Relaxed surfaces of WS2O9 (P21/c)

Miller indices refer to the conventional cell with roughly a = 7.6 Å, b = 11.9 Å, c = 9.1 Å, beta = 123.8°. A slab's termination, or an adsorbate's site, needn't be the most stable one. Unless it was free, the lattice is the bulk crystal's, which may come from another functional.

A (100) slab (72 O, 16 S and 8 W atoms), relaxed in r2SCAN:
96
Lattice="9.1492 0 0 0 12.1546 0 0 0 27.5407" pbc="T T F"
O 0.232 0.729 7.366
O 4.806 5.349 7.366
O 2.553 8.405 8.094
O 7.128 9.827 8.094
S 0.047 0.326 8.702
S 4.622 5.751 8.702
O 4.954 7.233 8.972
O 0.379 10.998 8.972
O 7.716 0.199 9.131
O 4.332 1.996 9.091
O 8.906 4.082 9.091
O 3.142 5.878 9.131
W 3.102 7.852 9.573
W 7.676 10.38 9.573
O 0.74 1.152 9.695
O 5.315 4.926 9.695
O 8.854 8.765 9.871
O 4.279 9.467 9.871
O 1.313 7.025 10.205
O 5.887 11.207 10.205
S 3.835 2.18 10.394
S 8.409 3.897 10.394
O 7.173 3.017 10.517
O 2.599 3.06 10.517
O 1.964 9.141 10.731
O 6.539 9.091 10.731
S 0.725 8.268 10.86
S 5.3 9.964 10.86
O 3.238 0.947 11.061
O 7.813 5.13 11.061
O 4.856 2.69 11.373
O 0.282 3.388 11.373
O 3.825 7.23 11.562
O 8.4 11.002 11.562
W 1.458 1.787 11.688
W 6.033 4.29 11.688
O 5.991 6.27 12.152
O 0.227 8.108 12.166
O 4.801 10.124 12.166
O 1.416 11.961 12.152
O 8.749 1.16 12.283
O 4.174 4.918 12.283
S 4.506 6.394 12.555
S 9.081 11.838 12.555
O 2.013 2.344 13.162
O 6.588 3.733 13.162
O 4.97 0.728 13.651
O 0.395 5.35 13.651
O 4.302 6.805 13.89
O 8.876 11.427 13.89
O 7.258 8.422 14.379
O 2.684 9.81 14.379
S 4.765 0.317 14.985
S 0.19 5.761 14.985
O 0.523 7.237 15.257
O 5.097 10.995 15.257
O 3.281 0.193 15.389
O 9.045 2.031 15.374
O 4.47 4.047 15.374
O 7.855 5.884 15.389
W 7.813 7.865 15.853
W 3.239 10.367 15.853
O 5.446 1.152 15.979
O 0.872 4.925 15.979
O 4.415 8.767 16.167
O 8.99 9.465 16.167
O 6.033 7.024 16.479
O 1.459 11.208 16.479
S 8.547 2.191 16.681
S 3.972 3.886 16.681
O 2.733 3.014 16.809
O 7.307 3.063 16.809
O 2.098 9.095 17.024
O 6.673 9.137 17.024
S 5.437 8.257 17.147
S 0.862 9.975 17.147
O 7.959 0.948 17.336
O 3.384 5.13 17.336
O 0.418 2.687 17.67
O 4.992 3.39 17.67
O 8.531 7.229 17.845
O 3.956 11.003 17.845
W 6.17 1.775 17.968
W 1.595 4.302 17.968
O 1.555 6.277 18.409
O 4.94 8.073 18.45
O 0.365 10.159 18.45
O 6.13 11.955 18.409
O 4.318 1.156 18.569
O 8.892 4.921 18.569
S 0.075 6.403 18.839
S 4.65 11.829 18.839
O 6.718 2.328 19.446
O 2.144 3.749 19.446
O 9.04 6.806 20.175
O 4.465 11.426 20.175

A (110) slab (72 O, 16 S and 8 W atoms), relaxed in r2SCAN:
96
Lattice="9.1492 0 0 -4.697 13.6824 0 0 0 26.7911" pbc="T T F"
O -0.436 5.338 7.374
O 0.129 9.133 7.357
O 3.822 1.479 7.91
O 4.243 7.113 8.318
S -0.896 4.901 8.63
O 7.695 3.488 8.693
S -0.055 8.884 8.73
O 5.918 2.019 9.099
O 2.472 5.579 9.122
O 6.983 5.588 9.139
S 4.365 1.698 9.2
O 0.639 7.695 9.236
O -1.535 8.8 9.171
S 3.726 6.392 9.412
O -2.124 11.526 9.388
O 0.277 10.081 9.644
O 4.09 3.198 9.664
W 5.94 3.897 9.717
O 0.132 4.957 9.72
O 4.733 5.495 10.068
O 2.448 12.804 10.053
O 4.112 0.793 10.264
O 3.135 7.221 10.546
W -1.577 10.367 10.457
O 5.781 9.34 10.637
W 1.337 6.218 10.726
O 0.26 2.169 10.856
O 4.169 11.038 11.138
O 6.45 3.711 11.29
O -4.302 13.433 11.389
O -0.52 6.521 11.542
O -0.403 11.649 11.472
W 2.988 12.604 11.621
S 0.063 1.182 11.845
O 1.868 5.05 11.796
S 5.192 10.144 11.788
O 1.307 7.776 12.029
O -0.858 8.905 11.958
O 7.727 0.882 12.147
O 1.858 10.928 12.052
O -2.721 10.981 12.075
S -0.176 7.709 12.455
S 0.618 11.642 12.574
O 1.207 13.046 12.565
O 4.694 9.401 12.876
O 4.324 2.498 12.98
O 4.821 6.219 12.96
O 0.745 1.452 13.113
O 3.708 12.231 13.678
O -0.368 7.464 13.831
O 0.128 11.184 13.811
O -0.242 4.281 13.915
O 3.245 0.636 14.226
S 3.835 2.04 14.217
S 4.628 5.974 14.337
O -3.275 12.801 14.644
O 7.173 2.702 14.717
O 2.595 2.754 14.739
O 5.31 4.777 14.834
O 3.145 5.906 14.762
S 4.389 12.5 14.946
S -0.739 3.539 15.003
O 2.584 8.633 14.995
W 1.464 1.079 15.17
O 4.973 7.162 15.25
O 4.855 2.033 15.319
O 8.755 0.249 15.402
O -1.998 9.971 15.501
O 0.283 2.645 15.653
O 4.192 11.513 15.935
W 3.116 7.465 16.066
O -1.328 4.343 16.154
O 1.317 6.461 16.245
W 6.029 3.316 16.334
O 0.34 12.889 16.527
O 2.004 0.878 16.739
O -0.281 8.187 16.723
O 4.175 3.602 17.147
O 4.321 8.726 17.071
W -1.487 9.785 17.074
O 0.362 10.484 17.128
O 6.576 2.156 17.403
S 0.726 7.29 17.38
O 5.987 4.883 17.62
O 3.814 5.988 17.555
S 0.087 11.984 17.592
O -2.531 8.095 17.652
O 1.981 8.104 17.669
O -1.466 11.663 17.692
S 4.507 4.799 18.061
O -3.243 10.195 18.098
S 5.348 8.782 18.162
O 0.209 6.569 18.473
O 0.63 12.203 18.881
O 4.323 4.55 19.434
O 4.888 8.344 19.417

A (31-1) slab (180 O, 40 S and 20 W atoms), relaxed in r2SCAN:
240
Lattice="15.2132 0 0 1.3839 19.4167 0 0 0 30.7877" pbc="T T F"
O 9.47 18.882 7.281
O 16.026 18.762 7.393
O 6.704 3.442 7.494
O 10.883 1.439 8.476
S 9.196 19.018 8.655
O 4.509 19.41 8.687
S 6.971 4.041 8.751
S 16.301 18.95 8.757
O 6.71 5.416 8.978
O 0.624 0.717 9.093
O 7.801 18.489 9.073
O 8.008 0.922 9.225
O 8.433 3.668 9.247
O 8.323 15.754 9.181
O 2.072 17.875 9.349
O 9.964 17.991 9.545
O 15.143 19.026 9.648
O 14.986 12.039 9.77
S 11.05 1.554 9.868
O 6.335 3.154 9.914
O 6.084 11.255 9.981
W 3.514 19.091 9.986
O 13.533 16.578 10.08
O 12.435 2.077 10.306
W 8.403 16.994 10.304
O 6.346 17.052 10.482
O 11.204 0.204 10.605
O 10.068 2.371 10.601
O 9.929 11.563 10.616
O 3.977 17.259 10.674
W 7.979 2.537 10.8
O 2.637 14.046 10.829
S 14.718 12.123 11.149
O 7.508 12.934 11.126
S 6.549 11.729 11.221
O 5.187 19.108 11.205
O 10.102 16.33 11.287
O 1.634 0.98 11.424
O 14.554 1.933 11.426
S 14.027 16.675 11.392
S 5.315 17.605 11.396
W 12.975 0.556 11.515
O 6.392 1.481 11.622
O 13.334 11.591 11.565
O 15.448 16.187 11.625
O 13.901 8.843 11.67
O 14.902 13.459 11.73
O 9.687 14.011 11.716
O 8.287 18.519 11.841
O 7.578 10.81 11.917
O 7.99 15.766 11.932
O 8.567 0.891 11.963
O 8.124 3.667 12.029
O 15.504 11.111 12.016
W 9.149 12.086 11.998
O 13.966 18.067 11.979
O 5.005 5.028 12.085
S 0.36 1.165 12.244
O 5.497 12.041 12.195
S 2.817 14.015 12.224
O 11.9 4.289 12.34
S 9.422 15.388 12.27
O 16.217 19.252 12.265
S 7.184 0.441 12.414
O 3.617 9.532 12.445
O 13.357 15.778 12.421
O 4.172 14.485 12.732
O 5.397 17.188 12.736
W 13.949 10.076 12.796
O 2.849 12.64 12.866
O 12.393 1.134 12.969
O 8.205 7.137 13.015
O 11.944 10.123 13.026
O 1.824 14.851 12.987
O 10.864 12.32 13.149
O 0.352 4.674 13.217
O 9.58 10.439 13.179
W 15.063 15.005 13.296
O 0.7 1.717 13.494
S 4.894 5.148 13.483
S 12.21 4.819 13.609
O 13.143 6.043 13.576
O 9.787 15.529 13.623
S 4.151 9.647 13.741
O 6.968 0.477 13.813
O 15.668 9.46 13.77
S 10.901 10.926 13.756
O 5.605 9.234 13.908
O 8.231 12.837 13.854
O 5.202 6.48 14.015
W 4.569 12.905 14.002
O 6.181 14.149 14.024
O 3.997 1.92 14.081
O 3.537 4.689 14.055
O 13.464 14.065 14.129
O 5.718 4.111 14.281
O 15.291 7.145 14.264
O 4.001 11.017 14.35
O 13.91 11.67 14.327
O 13.175 3.943 14.437
O 11.044 5.127 14.441
S 8.333 7.09 14.414
O 13.575 8.884 14.448
O 15.234 16.216 14.435
O 15.613 13.42 14.466
O 12.156 17.552 14.469
W 14.744 5.225 14.567
O 9.389 2.45 14.656
S 15.016 8.53 14.788
O 3.575 8.703 14.787
S 7.174 13.246 14.782
O 3.297 16.791 14.795
S 14.214 12.973 14.924
O 8.356 5.698 15.037
O 9.674 7.548 14.982
O 6.187 12.078 14.954
W 4.206 3.139 15.208
O 7.322 7.919 15.153
O 11.018 10.874 15.159
O 3.798 13.523 15.349
O 7.15 17.061 15.439
O 13.759 0.294 15.629
O 2.242 3.249 15.635
W 5.358 8.028 15.58
O 15.103 3.619 15.806
O 1.208 5.469 15.751
O 4.761 18.506 15.833
S 11.947 17.611 15.863
O 5.989 2.464 16.001
S 9.761 2.637 15.999
O 7.651 13.793 15.992
S 3.774 17.338 16.006
O 15.388 8.717 16.132
W 10.032 5.943 16.221
O 11.202 2.284 16.339
O 13.733 6.04 16.347
O 14.005 13.032 16.318
O 10.548 17.165 16.322
O 5.562 0.15 16.438
S 1.23 4.078 16.374
O 11.602 7.224 16.351
O 10.927 14.368 16.352
O 9.486 4.022 16.523
O 3.845 7.056 16.506
O 12.251 18.914 16.461
O 6.027 6.479 16.733
O 5.566 9.248 16.706
O 12.697 16.519 16.658
O 4.362 4.688 16.773
O 4.767 16.435 16.764
W 6.379 17.68 16.786
O 3.958 1.933 16.879
O 2.716 17.747 16.934
S 13.876 0.242 17.032
S 5.413 1.52 17.047
O 9.109 1.708 17.017
O 2.596 10.691 16.975
O 11.634 5.125 17.211
S 12.567 6.348 17.178
O 1.161 15.056 17.165
S 4.67 6.019 17.305
O 8.864 9.451 17.294
W 11.098 15.579 17.492
O 15.197 0.728 17.609
O 9.212 6.493 17.571
O 15.297 18.264 17.639
O 12.833 1.044 17.761
O 1.358 4.03 17.772
O 12.384 10.034 17.819
O 9.123 15.734 17.801
O 8.099 17.944 17.921
W 10.828 1.091 17.992
O 5.551 13.396 18.052
O 6.775 16.099 18.055
O 5.946 1.635 18.343
O 12.877 6.879 18.448
S 2.379 10.727 18.373
O 12.804 14.806 18.367
S 9.203 10.003 18.544
O 9.944 11.332 18.523
S 1.526 15.197 18.518
S 8.13 16.569 18.563
O 5.451 18.543 18.592
O 4.559 6.139 18.703
O 9.273 0.057 18.771
O 1.44 7.5 18.758
O 0.997 10.276 18.825
O 12.195 12.517 18.808
W 1.799 18.498 18.79
O 1.986 0.357 18.871
O 2.66 12.065 18.947
O 2.957 14.818 18.856
O 10.876 2.325 19.118
O 1.261 16.574 19.072
O 11.259 17.126 19.058
O 3.172 9.687 19.166
O 10.713 14.397 19.163
O 12.827 18.993 19.222
W 11.802 10.612 19.273
O 10.223 9.235 19.362
O 7.93 10.188 19.363
S 5.632 12.979 19.391
S 12.134 13.909 19.395
O 16.059 14.254 19.5
O 5.761 11.476 19.582
S 11.442 18.461 19.638
S 4.398 18.855 19.566
O 3.439 17.65 19.661
W 1.585 8.63 19.988
O 8.31 16.538 19.959
O 6.97 13.326 20.114
O 14.709 8.797 20.186
O 13.573 10.964 20.183
O 16.232 19.021 20.172
O 4.602 13.532 20.306
O 12.342 9.09 20.481
W 2.544 13.59 20.484
O 12.628 14.006 20.708
W 7.434 11.493 20.802
O 4.864 19.329 20.807
O 3.228 8.014 20.873
S 13.727 9.613 20.92
O 11.175 18.546 21.018
O 11.018 11.559 21.14
O 0.983 12.593 21.243
O 8.875 12.709 21.439
O 1.13 7.5 21.54
O 1.556 10.245 21.562
O 2.625 14.83 21.607
O 8.939 10.451 21.694
O 3.147 12.095 21.714
O 2.854 5.751 21.81
S 2.593 7.126 22.036
S 9.86 11.634 22.03
O 6.439 11.174 22.101
S 1.751 11.566 22.133
O 13.894 9.729 22.311
O 2.86 7.726 23.294
O 10.135 11.822 23.395
O 1.478 11.702 23.507

A (211) slab (180 O, 40 S and 20 W atoms), relaxed in r2SCAN with the first 150 atoms held:
240
Lattice="15.2132 0 0 -1.5311 19.2318 0 0 0 31.0538" pbc="T T F"
S 4.951 2.688 11.938
O 14.32 3.742 11.925
O 12.416 8.406 11.895
O 6.395 3.166 11.965
S 0.551 4.221 11.952
O 6.769 17.735 11.994
O 10.398 5.138 12.092
W 10.799 7.167 12.108
O 11.664 11.779 12.146
O 12.678 1.893 12.188
O 1.187 2.855 12.173
O 14.466 7.116 12.23
O 2.122 9.529 12.404
O 4.141 14.656 12.369
O 1.011 0.475 12.526
W 14.664 1.777 12.485
S -1.31 18.381 12.495
O 12.521 19.054 12.45
O 8.316 0.69 12.601
S 5.789 18.742 12.62
O 5.03 8.417 12.679
O 10.57 15.495 12.658
S 9.051 5.183 12.8
O 10.237 8.863 13.031
O 4.523 1.979 13.075
O 1.91 7.16 13.106
O 0.303 14.45 13.069
O 0.768 4.955 13.247
O 9.094 6.658 13.172
O 6.482 11.839 13.202
O 9.17 18.599 13.209
S 1.954 8.634 13.478
O 5.975 5.4 13.598
O -1.096 17.555 13.619
O 2.689 13.128 13.677
S 3.684 14.308 13.658
W 11.554 12.041 13.792
O 9.994 13.342 13.751
O 12.166 13.995 13.827
S 10.784 14.668 13.783
O 8.882 4.289 13.874
O 5.332 18.393 13.909
O 11.752 6.701 14.048
O 14.554 2.038 14.132
O 9.818 10.962 14.105
O 13.54 11.924 14.09
W 0.206 6.651 14.17
O 0.607 8.679 14.186
S 10.454 9.597 14.326
O 4.609 10.651 14.313
S 6.053 11.129 14.34
O 2.705 15.315 14.283
O 13.802 5.411 14.382
O 11.897 10.075 14.353
O 0.687 12.047 14.48
W 1.088 14.075 14.496
O 1.953 18.688 14.534
O 2.967 8.802 14.576
O 6.689 9.764 14.561
O 4.755 14.025 14.618
O 11.174 2.333 14.757
O 4.341 6.731 14.838
O 7.625 16.437 14.792
S 5.723 6.058 14.883
O 6.513 7.384 14.914
W 4.953 8.686 14.873
O 2.39 3.171 15.046
S 12.822 6.418 15.008
O 13.818 7.598 14.989
O 10.532 15.326 15.067
S -0.66 12.092 15.188
O 0.526 15.771 15.419
O 7.337 2.127 15.457
O 10.025 8.887 15.463
O 7.412 14.068 15.494
O 0.991 6.276 15.597
O 6.27 11.863 15.635
O -0.617 13.566 15.56
O 11.984 18.747 15.59
S 7.456 15.543 15.866
S 10.718 1.984 16.046
O 5.937 5.232 16.007
O 11.477 12.309 15.986
O 9.722 0.805 16.065
O 1.814 1.019 16.139
O 3.986 1.672 16.215
S 2.604 2.345 16.171
W 1.843 18.949 16.18
O 12.366 6.07 16.297
O -0.829 11.197 16.262
O 2.041 13.61 16.436
O 4.843 8.947 16.52
O 0.107 17.871 16.493
O 3.829 18.833 16.478
W 5.708 13.559 16.558
O 6.109 15.588 16.574
O 9.738 2.991 16.671
S 0.743 16.505 16.714
O 2.186 16.984 16.741
O 10.112 17.56 16.701
S 11.556 18.038 16.728
O 4.091 12.32 16.77
W 8.121 1.752 16.884
O 8.986 6.365 16.922
O 12.191 16.672 16.949
O 6.189 18.956 16.868
O 11.788 1.701 17.006
O 8.469 15.71 16.964
O 1.464 9.242 17.145
O 14.658 4.114 17.18
O 9.843 13.64 17.226
S 11.225 12.966 17.271
O 12.015 14.293 17.302
W 10.455 15.594 17.261
O 7.892 10.08 17.434
S 3.111 13.327 17.396
O 4.107 14.507 17.377
O 2.352 3.003 17.455
S 4.842 19 17.576
O 7.559 3.448 17.807
O 12.839 9.036 17.845
O 6.417 1.243 17.948
O 14.446 1.745 17.882
O 0.314 15.796 17.851
O 3.804 6.424 17.978
O 6.493 13.185 17.985
O 11.772 18.772 18.023
S 14.49 3.22 18.254
S 1.007 8.893 18.434
O 11.44 12.14 18.395
O 1.766 19.217 18.374
O 0.011 7.713 18.453
O 7.316 7.928 18.527
W 8.877 6.626 18.568
O 9.488 8.581 18.603
S 8.106 9.254 18.559
O 4.674 18.106 18.65
O 2.655 12.978 18.685
O 9.075 1.287 18.824
W 12.742 1.236 18.946
O 7.14 5.548 18.881
O 10.862 6.51 18.866
O 10.345 15.855 18.908
O 13.143 3.265 18.962
S 7.776 4.182 19.102
O 9.22 4.661 19.129
O 1.932 5.236 19.089
S 3.376 5.715 19.116
O 0.027 9.9 19.059
O 9.594 19.229 19.158
O -0.98 17.289 7.322
O 8.471 0.685 7.642
O 14.666 1.681 7.931
O 4.669 0.703 8.235
O 12.816 14.056 8.555
S 7.967 0.348 8.912
O 5.41 18.445 8.935
S 14.908 0.836 9.034
W -1.092 17.413 8.987
O 12.561 18.769 9.042
O 1.068 0.175 9.058
O 0.989 17.38 9.227
O 12.468 16.38 9.325
O -0.649 15.543 9.474
O 7.058 1.396 9.559
S 13.104 14.952 9.616
O 3.348 17.489 9.623
W 5.328 0.239 9.696
O 6.167 4.879 9.765
O 7.52 19.229 9.88
O 11.794 2.521 9.988
O 13.838 7.737 9.974
O 14.691 1.513 10.336
O 5.069 8.57 10.261
S 1.975 17.534 10.316
O 4.784 1.952 10.632
O 10.016 7.544 10.681
O 2.072 19.026 10.685
O 11.553 0.186 10.812
O 0.985 4.929 10.817
O 12.862 14.57 10.964
S 11.666 1.698 11.118
O -1.05 17.735 11.217
O 12.395 6.216 11.306
S 13.396 7.396 11.265
W 6.046 5.137 11.412
O 4.492 6.427 11.379
O 6.663 7.081 11.444
S 5.277 7.761 11.393
O 1.837 16.672 11.421
O 4.308 4.046 11.705
O 8.045 5.011 11.694
O 4.732 19.029 11.665
O 10.304 1.787 11.836
W 8.338 19.041 11.82
O 13.236 6.615 19.217
W 13.671 8.594 19.233
O 4.019 4.357 19.348
O 0.282 3.392 19.359
O 2.064 8.605 19.389
O 1.664 1.322 19.61
W 2.281 3.266 19.642
O 4.959 10.963 19.633
S 3.05 0.642 19.66
O 3.836 1.976 19.675
O 11.145 2.187 19.748
S 10.144 1.007 19.788
O 7.846 9.9 19.837
S 11.874 6.705 19.936
O 9.147 13.065 20.09
O 7.342 3.474 20.237
O 11.987 8.217 20.242
O 13.524 0.858 20.373
O 3.543 6.451 20.422
O 4.724 8.609 20.369
O 8.849 6.89 20.718
S 4.821 10.101 20.738
O 1.727 19.065 20.793
O 9.702 0.666 21.08
O 11.746 5.882 21.066
O 14.489 8.405 21.173
O 2.16 3.524 21.289
W 2.999 8.164 21.358
O 3.448 10.145 21.431
S 8.905 12.683 21.438
O 1.269 7.007 21.495
O 7.445 12.092 21.58
O 9.541 11.255 21.728
O 5.807 10.255 21.827
S 8.633 7.567 22.02
O 7.259 8.228 21.996
O 9.448 8.866 22.012
S 0.36 8.055 22.142
O 1.386 9.19 22.119
W 7.888 10.222 22.066
O 9.194 13.579 22.499
O 3.658 7.7 22.819
O 8.874 6.721 23.123
O -0.144 7.718 23.412
O 7.776 10.345 23.732

A (21-1) slab (108 O, 24 S and 12 W atoms), relaxed in r2SCAN with the first 76 atoms held:
144
Lattice="14.4662 0 0 7.2243 13.379 0 0 0 29.279" pbc="T T F"
O 7.115 5.42 11.732
O 4.922 8.076 11.924
W 7.793 11.06 11.904
O 3.946 3.587 12.187
O 12.878 9.139 12.234
O 9.274 7.159 12.286
S 10.833 12.313 12.264
O 11.643 6.584 12.466
O 17.219 11.266 12.541
O 3.217 0.364 12.605
O 9.655 11.429 12.568
S 20.605 13.117 12.632
O 17.058 8.448 12.694
S 7.144 1.725 12.848
S 10.293 6.14 12.821
S 18.523 8.126 13.037
O 7.603 12.796 12.975
O 14.219 7.501 13.064
O 15.006 9.814 13.101
O 7.442 9.978 13.128
O 5.794 1.281 13.203
O 8.163 0.705 13.383
S 13.828 8.931 13.405
O 11.783 12.105 13.435
O 13.491 4.278 13.482
S 3.676 3.632 13.568
O 19.739 13.168 13.745
O 7.559 2.848 13.823
W 16.868 10.184 13.765
O 10.322 2.444 13.937
O 4.096 6.931 13.883
O 18.721 9.366 13.935
O 2.541 4.549 14.002
O 3.336 2.296 14.168
O 10.132 5.809 14.183
O 4.757 4.267 14.429
W 4.152 0.48 14.451
O 7.123 6.605 14.59
O 13.285 9.124 14.689
W 9.031 1.87 14.828
O 15.65 11.462 14.85
O 9.847 0.054 15.111
O 10.275 9.92 15.096
O 16.153 6.363 15.344
O 17.866 11.18 15.277
O 10.086 13.285 15.342
O 16.311 8.798 15.396
O 15.135 2.562 15.533
W 3.539 5.545 15.514
O 12.849 12.881 15.456
S 16.731 12.097 15.711
O 8.624 3.624 15.844
O 6.917 11.451 15.797
O 5.02 1.645 15.896
S 6.58 6.799 15.874
O 7.389 1.07 16.076
O 12.965 5.751 16.151
O 5.402 5.915 16.178
S 16.351 7.603 16.242
O 6.188 8.229 16.215
O 12.804 2.933 16.304
S 6.039 0.625 16.431
S 10.114 9.59 16.458
S 14.269 2.612 16.647
O 17.815 7.281 16.585
O 9.966 1.986 16.674
O 10.752 4.3 16.711
O 3.189 4.463 16.738
O 8.764 9.145 16.813
S 9.574 3.416 17.015
O 7.53 6.59 17.045
O 11.134 8.57 16.993
O 16.461 12.143 17.092
W 12.614 4.669 17.375
O 15.485 7.653 17.355
O 13.292 10.309 17.547
O 8.945 4.663 7.416
O 11.624 7.637 7.866
O 1.732 0.204 8.15
O 6.969 3.581 8.426
S 8.045 4.502 8.502
O 8.163 9.176 8.576
O 13.843 3.166 8.92
O 7.534 5.909 9.02
S 11.393 7.304 9.213
O 14.017 0.545 9.295
S 1.078 0.248 9.391
O 10.046 6.905 9.568
O 8.872 4.287 9.848
O 12.396 6.26 9.779
S 7.909 9.154 9.959
O 1.386 1.555 10.217
O 11.836 8.416 10.212
W 14 2.248 10.311
O 14.573 7.928 10.346
O 8.477 12.495 10.281
O 6.791 10.115 10.418
O 7.571 7.849 10.56
W 8.402 5.948 10.801
O 8.997 9.816 10.824
O 11.384 12.119 10.984
W 13.24 7.407 11.215
O 12.743 3.489 11.277
O 7.316 2.048 11.489
O 14.078 5.546 11.47
O 14.991 3.369 11.668
O 20.401 11.938 11.689
O 13.312 0.992 11.828
O 9.915 5.008 11.857
S 13.786 4.246 12.108
S 6.621 11.483 17.171
O 10.492 10.721 17.422
O 14.337 1.358 17.451
O 14.473 3.791 17.59
O 19.883 12.36 17.611
O 5.867 0.302 17.79
O 6.33 10.184 17.809
O 7.664 12.24 18.002
W 7.168 8.322 18.064
O 9.023 3.611 18.295
O 11.411 5.913 18.455
W 12.006 9.782 18.478
O 12.836 7.88 18.719
O 13.616 5.614 18.861
O 5.834 7.801 18.933
W 13.649 0.102 18.968
O 11.93 3.235 18.998
O 11.797 0.795 19.062
O 8.571 7.313 19.067
S 12.499 6.575 19.32
O 11.536 11.442 19.431
O 8.011 9.469 19.5
O 10.362 8.824 19.711
S 12.105 2.102 19.888
O 13.632 1.805 19.984
S 9.014 8.425 20.066
O 12.873 9.82 20.259
O 21.03 12.563 20.359
O 12.245 6.553 20.703
S 12.362 11.228 20.777
O 13.438 12.148 20.853
O 11.451 2.146 21.129
O 8.783 8.092 21.413
O 11.463 11.066 21.863

A (010) slab (36 O, 8 S and 4 W atoms), relaxed in r2SCAN with the first 24 atoms held:
48
Lattice="7.8444 0 0 -2.3662 7.3278 0 0 0 29.1842" pbc="T T F"
O 1.275 1.518 11.586
O 1.979 3.883 11.899
O 2.24 7.221 12.243
S 3.379 4.113 12.397
O 4.128 2.933 12.56
W 3.754 6.789 12.802
O 6.744 1.308 13.431
O 5.781 6.184 13.447
O 3.208 4.979 13.638
O 0.091 5.171 13.855
S -0.856 6.13 14.275
O 2.076 0.233 14.404
O 3.402 7.094 14.781
S 6.334 1.197 14.91
O 5.388 2.157 15.329
O 2.27 2.349 15.546
O -0.302 1.144 15.737
O -1.266 6.02 15.753
W 1.725 0.538 16.382
O 1.35 4.395 16.624
S 2.1 3.215 16.787
O 3.238 0.107 16.942
O 3.499 3.445 17.285
O 4.203 5.81 17.598
O 2.77 4.466 7.365
O 0.657 5.701 7.747
S 1.577 4.682 8.095
O 0.822 3.298 8.337
O 0.478 1.287 9.473
O 1.905 4.75 9.661
W 0.971 3.134 10.291
O -0.976 6.581 10.583
S 0.642 0.436 10.717
O -0.535 3.653 10.777
O 7.077 0.225 11.208
O 4.028 5.183 11.53
O 1.45 2.145 17.654
O -1.598 7.103 17.976
O 6.013 3.675 18.407
S 4.836 6.892 18.467
O 6.454 0.747 18.601
W 4.508 4.194 18.893
O 3.573 2.578 19.523
O 5 6.041 19.711
O 4.656 4.029 20.847
S 3.902 2.645 21.089
O 4.821 1.627 21.437
O 2.709 2.861 21.819

A (12-1) slab (108 O, 24 S and 12 W atoms), relaxed in r2SCAN:
144
Lattice="7.8444 0 0 3.112 19.04 0 0 0 32.6619" pbc="T T F"
O 7.653 12.537 7.399
S 8.226 12.08 8.609
O 9.444 11.366 8.655
O 7.122 11.363 9.517
O 8.433 16.93 9.529
O 5.406 8.454 9.707
O 8.27 13.293 9.676
O 6.808 0.037 9.826
O 5.169 1.837 10.35
O 3.887 6.656 10.443
O 5.451 13.487 10.427
O 1.837 0.214 10.547
O 1.116 4.878 10.468
S 4.278 8.188 10.521
O 3.12 9.01 10.454
O 3.593 17.168 10.508
O 2.067 2.592 10.565
S 6.192 1.005 10.842
W 9.463 17.32 10.778
W 6.855 12.716 10.897
O 9.866 15.327 11.111
S 1.958 4.006 11.178
S 4.69 17.937 11.245
O 3.348 4.436 11.422
O 5.814 17.097 11.386
O 7.287 1.677 11.539
O 5.944 10.95 11.554
O 7.594 14.518 11.665
O 8.761 18.896 11.769
O 5.804 5.416 12.08
O 4.702 8.022 12.05
W 1.571 1.51 12.192
S 8.843 15.095 12.222
W 4.295 6.108 12.302
O 7.889 7.891 12.271
O 8.518 16.599 12.415
O 1.381 3.489 12.52
O 4.07 18.497 12.512
O 2.134 6.684 12.568
O 3.11 1.266 12.795
O 6.87 12.506 12.919
S 6.083 11.177 13.04
S 8.843 7.368 13.164
O 9.359 14.434 13.351
O 4.705 11.526 13.527
O 6.744 10.193 13.795
O 3.707 4.874 13.887
O 0.736 1.581 13.98
O 6.68 3.133 14.057
O 8.231 6.435 14.25
O 4.641 6.931 14.167
O 1.54 8.39 14.197
O 2.238 11.807 14.629
O 4.318 13.712 14.65
S 7.286 2.018 14.663
O 6.455 0.756 14.76
S 4.074 5.805 15.039
O 4.054 9.802 15.25
O 6.559 18.097 15.213
W 3.768 11.841 15.303
O 7.6 15.868 15.568
O 2.836 6.316 15.668
O 2.954 15.514 15.684
W 8.827 7.43 15.889
S 3.922 14.511 15.904
O 4.983 5.261 15.976
O 7.553 13.51 15.976
S 7.418 17.32 16.015
O 7.639 2.149 16.127
O 5.814 11.813 16.103
O 8.806 17.846 16.119
O 7.422 8.287 16.194
O 8.05 5.61 16.535
O 2.15 8.953 16.543
O 3.535 18.513 16.468
S 3.539 9.479 16.647
O 5.143 14.986 16.559
O 2.862 2.498 16.686
O 3.403 13.289 16.686
W 6.861 0.329 16.773
S 7.034 12.288 16.758
O 5.009 1.443 16.994
O 8.002 11.286 16.978
O 3.357 10.932 17.094
O 4.398 8.702 17.449
W 7.188 14.958 17.359
O 6.903 16.997 17.412
S 3.77 1.954 17.623
O 1.39 7.003 17.902
S 8.403 5.741 17.998
O 6.638 13.087 18.012
O 8.718 14.992 18.033
O 7.458 1.324 18.412
O 3.203 0.828 18.495
O 9.416 18.409 18.465
O 1.164 4.627 18.605
O 7.108 6.179 18.682
O 4.138 2.885 18.775
O 4.213 16.607 18.867
O 6.251 15.273 19.134
O 9.442 12.365 19.311
S 6.846 0.391 19.497
S 4.873 15.622 19.622
O 4.086 14.293 19.743
O 4.734 6.493 19.867
O 5.711 1.075 20.094
O 6.463 4.27 20.142
O 6.886 8.302 20.149
O 2.438 10.201 20.247
W 3.549 1.651 20.36
S 2.114 11.704 20.44
O 10.912 18.909 20.391
W 6.273 6.25 20.47
O 2.04 2.344 20.582
O 6.255 18.777 20.612
O 2.195 7.903 20.892
O 3.362 12.282 20.997
O 8.402 6.082 21.123
O 5.013 15.849 21.108
O 4.496 3.323 21.24
O 5.143 9.702 21.276
S 6.266 8.862 21.417
S 5.886 3.753 21.484
O 8.935 11.472 21.55
S 1.652 6.754 21.82
W 4.102 14.083 21.765
W 9.338 9.479 21.884
O 5.778 5.167 22.097
O 6.008 7.546 22.115
S 6.679 18.611 22.141
O 3.957 1.103 22.219
O 6.728 2.881 22.194
O 7.363 9.631 22.154
O 5.505 13.312 22.234
O 7.836 17.789 22.208
O 2.675 5.923 22.312
O 8.88 7.722 22.835
O 2.687 13.507 22.986
O 5.55 18.345 22.955
O 2.523 9.869 23.133
O 3.834 15.436 23.145
O 9.357 15.433 24.007
S 2.73 14.719 24.053
O 3.303 14.262 25.263
